Relaxed structures: Fm-3m TaN(100) on P63/mmc BaAgSb(10-10)

9 cells of TaN(100) on 2 of BaAgSb(10-10), with [01-1] along [0001]; the film is strained by +4.1% and −1.1% in the plane and −0.3% along its normal. The learned potential PET-MAD placed the film on the substrate, for up to three pairs of terminations. DFT then relaxed up to 6 Å on each side of the interface, with the rest of the substrate held and the rest of the film rigid, and the same atoms of each slab alone.

The interface (24 Ag, 24 Ba, 54 N, 24 Sb and 54 Ta atoms), relaxed in r2SCAN+rVV10:
180
Lattice="0 9.2083 0 -9.6881 0 0 0 0 53.76" pbc="T T F"
Ag -7.264 6.901 7.346
Ag -2.42 6.901 7.346
Sb -9.686 6.899 8.409
Sb -4.842 6.899 8.409
Ba -7.265 4.609 9.897
Ba -2.421 4.609 9.897
Ba -7.262 9.203 9.895
Ba -2.418 9.203 9.895
Sb -9.685 2.301 11.148
Sb -4.841 2.301 11.148
Ag -4.843 6.907 11.21
Ag 0.001 6.907 11.21
Ag -7.261 2.301 12.631
Ag -2.417 2.301 12.631
Sb -7.266 6.906 12.61
Sb -2.422 6.906 12.61
Ba -4.844 0 14.015
Ba 0 0 14.015
Ba -4.844 4.604 14.015
Ba 0 4.604 14.015
Sb -7.266 2.302 15.413
Sb -2.422 2.302 15.413
Ag -7.266 6.906 15.413
Ag -2.422 6.906 15.413
Ag -4.844 2.302 16.811
Ag 0 2.302 16.811
Sb -4.844 6.906 16.811
Sb 0 6.906 16.811
Ba -7.266 0 18.21
Ba -2.422 0 18.21
Ba -7.266 4.604 18.21
Ba -2.422 4.604 18.21
Sb -4.844 2.302 19.608
Sb 0 2.302 19.608
Ag -4.844 6.906 19.608
Ag 0 6.906 19.608
Ag -7.266 2.302 21.006
Ag -2.422 2.302 21.006
Sb -7.266 6.906 21.006
Sb -2.422 6.906 21.006
Ba -4.844 0 22.405
Ba 0 0 22.405
Ba -4.844 4.604 22.405
Ba 0 4.604 22.405
Sb -7.266 2.302 23.803
Sb -2.422 2.302 23.803
Ag -7.266 6.906 23.803
Ag -2.422 6.906 23.803
Ag -4.844 2.302 25.202
Ag 0 2.302 25.202
Sb -4.844 6.906 25.202
Sb 0 6.906 25.202
Ba -7.266 0 26.6
Ba -2.422 0 26.6
Ba -7.266 4.604 26.6
Ba -2.422 4.604 26.6
Sb -4.829 2.293 27.999
Sb -0.013 2.292 27.997
Ag -4.84 6.942 27.998
Ag -0.001 6.942 27.999
Ag -7.265 2.266 29.286
Ag -2.421 2.272 29.378
Sb -7.264 6.936 29.455
Sb -2.421 6.937 29.46
Ba -9.683 4.672 30.694
Ba -4.848 4.677 30.701
Ba -9.681 9.16 30.839
Ba -4.849 9.158 30.845
Sb -7.271 2.259 32.025
Sb -2.419 2.297 32.125
Ag -4.874 2.494 33.141
Ag -9.666 2.501 33.154
N -5.605 5.603 34.821
N -5.583 8.626 34.83
N -8.893 5.634 34.865
N -2.435 5.66 34.879
N -8.884 8.615 34.873
N -2.436 8.55 34.882
Ta -7.241 0.801 35.237
Ta -7.209 7.121 35.224
Ta -4.042 7.107 35.231
Ta -0.784 7.123 35.247
Ta -3.935 0.84 35.318
Ta -0.925 0.818 35.322
N -8.881 2.512 35.318
N -5.763 2.523 35.314
N -2.445 2.52 35.345
Ta -7.269 4.235 35.26
Ta -3.97 4.191 35.328
Ta -0.915 4.208 35.325
Ta -8.992 5.546 37.192
Ta -2.512 5.494 37.238
Ta -5.726 5.573 37.174
Ta -9.011 8.668 37.184
Ta -5.747 8.69 37.171
Ta -2.507 8.74 37.228
Ta -8.835 2.55 37.35
N -7.368 7.122 37.339
N -4.09 7.128 37.327
N -7.409 0.896 37.418
N -4.217 1.051 37.437
Ta -5.939 2.49 37.365
Ta -2.558 2.535 37.419
N -4.236 3.978 37.447
N -7.345 4.138 37.429
N -0.942 7.109 37.357
N -0.827 1.07 37.45
N -0.84 3.965 37.46
N -8.893 5.601 39.405
N -5.668 5.601 39.393
N -2.438 5.592 39.425
N -8.892 8.637 39.404
N -5.671 8.644 39.392
N -2.44 8.65 39.421
N -8.891 2.514 39.513
N -5.675 2.517 39.502
N -2.43 2.514 39.549
Ta -7.259 0.949 39.69
Ta -0.785 0.941 39.693
Ta -4.04 0.959 39.684
Ta -7.255 4.09 39.698
Ta -4.044 4.075 39.679
Ta -0.785 4.085 39.696
Ta -7.252 7.124 39.682
Ta -4.039 7.121 39.691
Ta -0.796 7.12 39.688
Ta -9.359 2.515 41.663
Ta -6.129 2.515 41.663
Ta -2.9 2.515 41.663
Ta -9.359 5.584 41.663
Ta -6.129 5.584 41.663
Ta -2.9 5.584 41.663
Ta -9.359 8.654 41.663
Ta -6.129 8.654 41.663
Ta -2.9 8.654 41.663
N -7.757 0.984 41.815
N -4.527 0.984 41.815
N -1.298 0.984 41.815
N -7.757 4.054 41.815
N -4.527 4.054 41.815
N -1.298 4.054 41.815
N -7.757 7.123 41.815
N -4.527 7.123 41.815
N -1.298 7.123 41.815
N -9.211 2.514 43.841
N -5.981 2.514 43.841
N -2.752 2.514 43.841
N -9.211 5.584 43.841
N -5.981 5.584 43.841
N -2.752 5.584 43.841
N -9.211 8.653 43.841
N -5.981 8.653 43.841
N -2.752 8.653 43.841
Ta -7.608 0.975 44.056
Ta -4.379 0.975 44.056
Ta -1.149 0.975 44.056
Ta -7.608 4.045 44.056
Ta -4.379 4.045 44.056
Ta -1.149 4.045 44.056
Ta -7.608 7.114 44.056
Ta -4.379 7.114 44.056
Ta -1.149 7.114 44.056
Ta -9.423 2.509 45.976
Ta -6.194 2.509 45.976
Ta -2.965 2.509 45.976
Ta -9.423 5.579 45.976
Ta -6.194 5.579 45.976
Ta -2.965 5.579 45.976
Ta -9.423 8.648 45.976
Ta -6.194 8.648 45.976
Ta -2.965 8.648 45.976
N -7.802 0.977 46.315
N -4.572 0.977 46.315
N -1.343 0.977 46.315
N -7.802 4.046 46.315
N -4.572 4.046 46.315
N -1.343 4.046 46.315
N -7.802 7.116 46.315
N -4.572 7.116 46.315
N -1.343 7.116 46.315

The strained slab of Fm-3m TaN(100) alone (54 N and 54 Ta atoms), relaxed in r2SCAN+rVV10:
108
Lattice="0 9.2083 0 -9.6881 0 0 0 0 25.6" pbc="T T F"
N -5.434 2.647 7.087
N -8.671 2.651 7.089
N -2.208 2.651 7.099
N -8.671 5.72 7.095
N -5.448 5.72 7.088
N -2.21 5.717 7.088
N -8.665 8.787 7.086
N -5.441 8.789 7.096
N -2.216 8.79 7.091
Ta -7.045 1.123 7.473
Ta -3.814 1.12 7.471
Ta -0.58 1.103 7.471
Ta -7.046 4.172 7.47
Ta -3.822 4.193 7.474
Ta -0.589 4.192 7.47
Ta -3.826 7.242 7.471
Ta -7.057 7.258 7.47
Ta -0.597 7.263 7.473
Ta -5.607 2.639 9.397
Ta -2.382 2.642 9.399
Ta -8.837 2.66 9.397
Ta -8.836 5.711 9.399
Ta -5.604 5.732 9.398
Ta -2.375 5.707 9.398
Ta -8.835 8.778 9.397
Ta -5.608 8.779 9.399
Ta -2.378 8.799 9.398
N -7.244 1.11 9.595
N -4.016 1.11 9.597
N -0.77 1.117 9.595
N -7.226 4.187 9.594
N -4.016 4.181 9.597
N -0.785 4.179 9.596
N -7.243 7.25 9.595
N -0.785 7.25 9.596
N -3.994 7.255 9.596
N -8.734 2.649 11.586
N -5.501 2.65 11.585
N -2.273 2.648 11.587
N -8.732 5.717 11.586
N -5.505 5.719 11.586
N -2.272 5.719 11.586
N -8.73 8.789 11.585
N -5.502 8.787 11.586
N -2.275 8.789 11.587
Ta -7.087 1.115 11.864
Ta -3.857 1.117 11.866
Ta -0.627 1.115 11.868
Ta -7.086 4.185 11.868
Ta -3.858 4.184 11.865
Ta -0.628 4.186 11.866
Ta -7.087 7.256 11.866
Ta -3.857 7.254 11.868
Ta -0.629 7.253 11.864
Ta -9.189 2.645 13.829
Ta -5.959 2.645 13.829
Ta -2.73 2.645 13.829
Ta -9.189 5.714 13.829
Ta -5.959 5.714 13.829
Ta -2.73 5.714 13.829
Ta -9.189 8.784 13.829
Ta -5.959 8.784 13.829
Ta -2.73 8.784 13.829
N -7.587 1.114 13.981
N -4.357 1.114 13.981
N -1.128 1.114 13.981
N -7.587 4.184 13.981
N -4.357 4.184 13.981
N -1.128 4.184 13.981
N -7.587 7.253 13.981
N -4.357 7.253 13.981
N -1.128 7.253 13.981
N -9.041 2.644 16.007
N -5.811 2.644 16.007
N -2.582 2.644 16.007
N -9.041 5.713 16.007
N -5.811 5.713 16.007
N -2.582 5.713 16.007
N -9.041 8.783 16.007
N -5.811 8.783 16.007
N -2.582 8.783 16.007
Ta -7.438 1.105 16.222
Ta -4.209 1.105 16.222
Ta -0.979 1.105 16.222
Ta -7.438 4.175 16.222
Ta -4.209 4.175 16.222
Ta -0.979 4.175 16.222
Ta -7.438 7.244 16.222
Ta -4.209 7.244 16.222
Ta -0.979 7.244 16.222
Ta -9.253 2.639 18.142
Ta -6.024 2.639 18.142
Ta -2.795 2.639 18.142
Ta -9.253 5.708 18.142
Ta -6.024 5.708 18.142
Ta -2.795 5.708 18.142
Ta -9.253 8.778 18.142
Ta -6.024 8.778 18.142
Ta -2.795 8.778 18.142
N -7.632 1.107 18.481
N -4.402 1.107 18.481
N -1.173 1.107 18.481
N -7.632 4.176 18.481
N -4.402 4.176 18.481
N -1.173 4.176 18.481
N -7.632 7.246 18.481
N -4.402 7.246 18.481
N -1.173 7.246 18.481
